Relaxed surfaces of Li8HfO6 (R-3)

Miller indices refer to the conventional cell with roughly a = 5.4 Å, c = 15.3 Å. A slab's termination, or an adsorbate's site, needn't be the most stable one. Unless it was free, the lattice is the bulk crystal's, which may come from another functional.

A (0001) slab with C added as an adsorbate (CHf2Li16O12, net moment 2 μB), relaxed in r2SCAN with the first 18 atoms held:
31
Lattice="5.4434 0 0 -2.7217 4.7141 0 0 0 23.8531" pbc="T T F"
Li 3.482 0.024 6.281
Li 1.002 1.686 6.281
Li 3.681 3.003 6.281
O -0.834 1.487 6.876
O 1.851 3.248 6.876
O -1.017 4.693 6.876
Li 0 3.143 8.025
Hf 0 0 8.118
Li 2.722 1.571 8.218
O 3.75 0.037 9.364
O 0.879 1.448 9.364
O 3.536 3.229 9.364
Li -0.929 1.753 9.985
Li 1.668 3.033 9.985
Li -0.739 4.642 9.985
Li 3.775 0.11 11.368
Li 0.929 1.39 11.368
Li 3.461 3.215 11.368
O -0.877 1.704 11.98
O 1.686 3.103 11.976
O -0.807 4.632 11.999
Li 2.67 1.614 13.226
Hf -0.026 3.088 13.201
Li 0.127 0.036 13.436
O 0.962 4.69 14.391
O 0.903 1.728 14.469
O -1.631 3.252 14.495
Li 2.116 2.992 15.304
Li 1.584 0.188 15.374
Li -0.686 1.948 15.585
C 3.716 0.1 15.744
